Relaxed crystal structures

Nd2Co2In (P4/mbm), relaxed in r2SCAN:
{"group": "P4/mbm", "cell": {"a": 7.544, "c": 3.925}, "sites": [["Nd", "4h", 0.1806, 0.6806, 0.5], ["Co", "4g", 0.3942, 0.8942, 0], ["In", "2a", 0, 0, 0]]}
